Relaxed structures: F-43m GaSb(100) on C2/m Ga2O3(100)

2 cells of GaSb(100) on 2 of Ga2O3(100), with [001] along [001]; the film is strained by −0.5% and −5.0% in the plane and +2.8% along its normal. The learned potential PET-MAD placed the film on the substrate, for up to three pairs of terminations. DFT then relaxed up to 6 Å on each side of the interface, with the rest of the substrate held and the rest of the film rigid, and the same atoms of each slab alone.

The interface (48 Ga, 48 O and 16 Sb atoms), relaxed in r2SCAN+rVV10:
112
Lattice="0 5.807 0 -6.0793 0 0 0 0 60.48" pbc="T T F"
O -4.562 1.219 6.751
O -1.522 1.219 6.751
O -4.56 4.522 6.77
O -1.52 4.522 6.77
Ga -3.042 5.777 7.028
Ga -0.002 5.777 7.028
Ga -4.56 2.866 7.629
Ga -1.52 2.866 7.629
O -3.04 2.854 8.691
O 0 2.854 8.691
O -3.04 5.8 8.919
O 0 5.8 8.919
Ga -4.559 5.769 9.934
Ga -1.52 5.769 9.934
Ga -3.042 2.958 10.639
Ga -0.002 2.958 10.639
O -4.561 1.573 10.844
O -1.521 1.573 10.844
O -4.561 4.153 10.775
O -1.522 4.153 10.775
O -3.04 2.749 12.663
O 0 2.749 12.663
O -3.04 0.141 12.751
O 0 0.141 12.751
Ga -4.559 1.353 12.831
Ga -1.52 1.353 12.831
Ga -3.04 4.341 13.639
Ga 0 4.341 13.639
O -4.559 4.299 14.678
O -1.52 4.299 14.678
O -4.559 1.485 14.761
O -1.52 1.485 14.761
Ga -3.04 1.442 15.8
Ga 0 1.442 15.8
Ga -4.559 4.431 16.608
Ga -1.52 4.431 16.608
O -3.04 5.643 16.688
O 0 5.643 16.688
O -3.04 3.035 16.776
O 0 3.035 16.776
O -4.559 4.206 18.604
O -1.52 4.206 18.604
O -4.559 1.599 18.692
O -1.52 1.599 18.692
Ga -3.04 2.811 18.772
Ga 0 2.811 18.772
Ga -4.559 5.799 19.58
Ga -1.52 5.799 19.58
O -3.04 5.756 20.619
O 0 5.756 20.619
O -3.04 2.943 20.703
O 0 2.943 20.703
Ga -4.559 2.9 21.742
Ga -1.52 2.9 21.742
Ga -3.04 0.081 22.549
Ga 0 0.081 22.549
O -4.559 1.293 22.629
O -1.52 1.293 22.629
O -4.559 4.492 22.717
O -1.52 4.492 22.717
O -3.027 5.665 24.534
O -0.009 5.669 24.546
O -3.027 3.071 24.63
O -0.008 3.069 24.641
Ga -4.558 4.266 24.709
Ga -1.518 4.282 24.721
Ga -3 1.454 25.484
Ga -0.027 1.458 25.511
O -4.541 1.407 26.464
O -1.527 1.414 26.581
O -4.553 4.407 26.632
O -1.53 4.416 26.673
Ga -3.056 4.318 27.682
Ga -6.067 4.443 27.692
Ga -4.587 1.516 28.328
O -6.037 2.79 28.499
O -6.023 0.236 28.619
Ga -1.45 1.544 28.572
O -3.065 2.683 28.568
O -3.11 0.071 28.763
Ga -3.191 5.516 30.743
Sb -4.904 3.787 31.444
Sb -1.435 1.417 31.46
Ga -6.05 5.589 33.019
Ga -3.089 2.774 33.074
Sb -4.566 1.253 34.616
Sb -1.533 4.202 34.617
Ga -0.025 2.711 36.175
Ga -3.065 5.615 36.175
Sb -1.545 1.259 37.745
Sb -4.585 4.163 37.745
Ga -3.065 2.711 39.314
Ga -0.025 5.615 39.314
Sb -4.585 1.259 40.884
Sb -1.545 4.163 40.884
Ga -0.025 2.711 42.453
Ga -3.065 5.615 42.453
Sb -1.545 1.259 44.023
Sb -4.585 4.163 44.023
Ga -3.065 2.711 45.592
Ga -0.025 5.615 45.592
Sb -4.585 1.259 47.162
Sb -1.545 4.163 47.162
Ga -0.025 2.711 48.731
Ga -3.065 5.615 48.731
Sb -1.543 1.277 50.291
Sb -4.595 4.154 50.29
Ga -3.072 2.712 51.913
Ga -0.028 5.617 51.897
Sb -4.333 0.989 53.545
Sb -1.803 4.435 53.542
Ga -0.029 2.711 53.677

The strained slab of F-43m GaSb(100) alone (16 Ga and 16 Sb atoms), relaxed in r2SCAN+rVV10:
32
Lattice="0 5.807 0 -6.0793 0 0 0 0 35.84" pbc="T T F"
Ga -3.076 5.61 6.731
Sb -1.293 1.531 6.831
Sb -4.858 3.88 6.832
Ga -3.077 2.704 8.501
Ga -0.038 5.607 8.49
Sb -4.593 1.242 10.086
Sb -1.562 4.165 10.086
Ga -0.04 2.702 11.647
Ga -3.079 5.605 11.647
Sb -1.56 1.25 13.216
Sb -4.599 4.154 13.216
Ga -3.079 2.702 14.786
Ga -0.04 5.605 14.786
Sb -4.599 1.25 16.355
Sb -1.56 4.154 16.355
Ga -0.04 2.702 17.925
Ga -3.079 5.605 17.925
Sb -1.56 1.25 19.494
Sb -4.599 4.154 19.494
Ga -3.079 2.702 21.064
Ga -0.04 5.605 21.064
Sb -4.599 1.25 22.633
Sb -1.56 4.154 22.633
Ga -0.04 2.702 24.203
Ga -3.079 5.605 24.203
Sb -1.558 1.268 25.763
Sb -4.609 4.144 25.762
Ga -3.087 2.703 27.384
Ga -0.043 5.607 27.369
Sb -4.347 0.979 29.017
Sb -1.817 4.426 29.014
Ga -0.043 2.702 29.149

The interface (48 Ga, 48 O and 16 Sb atoms), relaxed in r2SCAN+rVV10:
112
Lattice="0 5.807 0 -6.0793 0 0 0 0 64" pbc="T T F"
O -4.562 1.219 6.648
O -1.522 1.219 6.648
O -4.56 4.522 6.666
O -1.52 4.522 6.666
Ga -3.042 5.777 6.925
Ga -0.002 5.777 6.925
Ga -4.56 2.866 7.526
Ga -1.52 2.866 7.526
O -3.04 2.854 8.588
O 0 2.854 8.588
O -3.04 5.8 8.816
O 0 5.8 8.816
Ga -4.559 5.769 9.83
Ga -1.52 5.769 9.83
Ga -3.042 2.958 10.536
Ga -0.002 2.958 10.536
O -4.561 1.573 10.741
O -1.521 1.573 10.741
O -4.561 4.153 10.671
O -1.522 4.153 10.671
O -3.04 0.141 12.648
O 0 0.141 12.648
O -3.04 2.749 12.56
O 0 2.749 12.56
Ga -4.559 1.353 12.728
Ga -1.52 1.353 12.728
Ga -3.04 4.341 13.535
Ga 0 4.341 13.535
O -4.559 4.299 14.574
O -1.52 4.299 14.574
O -4.559 1.485 14.658
O -1.52 1.485 14.658
Ga -3.04 1.442 15.697
Ga 0 1.442 15.697
Ga -4.559 4.431 16.505
Ga -1.52 4.431 16.505
O -3.04 5.643 16.584
O 0 5.643 16.584
O -3.04 3.035 16.672
O 0 3.035 16.672
O -4.559 4.206 18.501
O -1.52 4.206 18.501
O -4.559 1.599 18.589
O -1.52 1.599 18.589
Ga -3.04 2.811 18.669
Ga 0 2.811 18.669
Ga -4.559 5.799 19.477
Ga -1.52 5.799 19.477
O -3.04 5.756 20.516
O 0 5.756 20.516
O -3.04 2.943 20.599
O 0 2.943 20.599
Ga -4.559 2.9 21.638
Ga -1.52 2.9 21.638
Ga -3.04 0.081 22.446
Ga 0 0.081 22.446
O -4.559 1.293 22.526
O -1.52 1.293 22.526
O -4.559 4.492 22.614
O -1.52 4.492 22.614
O -6.077 5.667 24.439
O -3.043 5.667 24.439
O -6.078 3.082 24.514
O -3.044 3.082 24.513
Ga -4.561 4.282 24.629
Ga -1.521 4.279 24.627
Ga -6.073 1.468 25.364
Ga -3.05 1.469 25.363
O -4.561 1.439 26.398
O -1.522 1.438 26.367
O -4.563 4.381 26.581
O -1.523 4.381 26.572
Ga -3.04 4.372 27.635
Ga -0.007 4.366 27.633
Ga -4.558 1.47 28.308
Ga -1.528 1.464 28.252
O -3.032 0.202 28.526
O -0.018 0.202 28.517
O -3.032 2.726 28.508
O -0.014 2.723 28.515
Sb -5.016 0.74 31.504
Ga -5.502 2.549 33.249
Ga -3.202 0.334 33.274
Sb -1.356 1.496 34.736
Sb -4.301 4.287 34.801
Ga -5.939 5.74 36.305
Ga -2.857 2.836 36.408
Sb -4.394 1.389 37.923
Sb -1.355 4.293 37.923
Ga -5.914 2.841 39.493
Ga -2.874 5.744 39.493
Sb -1.355 1.389 41.062
Sb -4.394 4.293 41.062
Ga -2.874 2.841 42.632
Ga -5.914 5.744 42.632
Sb -4.394 1.389 44.201
Sb -1.355 4.293 44.201
Ga -5.914 2.841 45.771
Ga -2.874 5.744 45.771
Sb -1.355 1.389 47.34
Sb -4.394 4.293 47.34
Ga -2.874 2.841 48.91
Ga -5.914 5.744 48.91
Sb -4.394 1.389 50.479
Sb -1.355 4.293 50.479
Ga -5.88 2.838 52.056
Ga -2.901 5.75 52.059
Sb -1.354 1.397 53.62
Sb -4.394 4.294 53.685
Ga -2.487 3.208 55.143
Ga -0.234 5.371 55.133
Sb -1.376 4.318 57.148

The strained slab of F-43m GaSb(100) alone (16 Ga and 16 Sb atoms), relaxed in r2SCAN+rVV10:
32
Lattice="0 5.807 0 -6.0793 0 0 0 0 40.32" pbc="T T F"
Sb -4.524 1.279 7.23
Ga -3.322 0.275 9.232
Ga -5.567 2.438 9.235
Sb -1.414 1.363 10.69
Sb -4.441 4.254 10.762
Ga -2.917 2.793 12.318
Ga -6 5.703 12.305
Sb -4.458 1.345 13.879
Sb -1.419 4.248 13.879
Ga -5.978 2.796 15.448
Ga -2.938 5.7 15.448
Sb -1.419 1.345 17.018
Sb -4.458 4.248 17.018
Ga -2.938 2.796 18.587
Ga -5.978 5.7 18.587
Sb -4.458 1.345 20.157
Sb -1.419 4.248 20.157
Ga -5.978 2.796 21.726
Ga -2.938 5.7 21.726
Sb -1.419 1.345 23.296
Sb -4.458 4.248 23.296
Ga -2.938 2.796 24.865
Ga -5.978 5.7 24.865
Sb -4.458 1.345 26.435
Sb -1.419 4.248 26.435
Ga -5.944 2.794 28.011
Ga -2.965 5.705 28.014
Sb -1.418 1.353 29.575
Sb -4.458 4.25 29.641
Ga -2.551 3.163 31.099
Ga -0.298 5.326 31.088
Sb -1.44 4.273 33.104
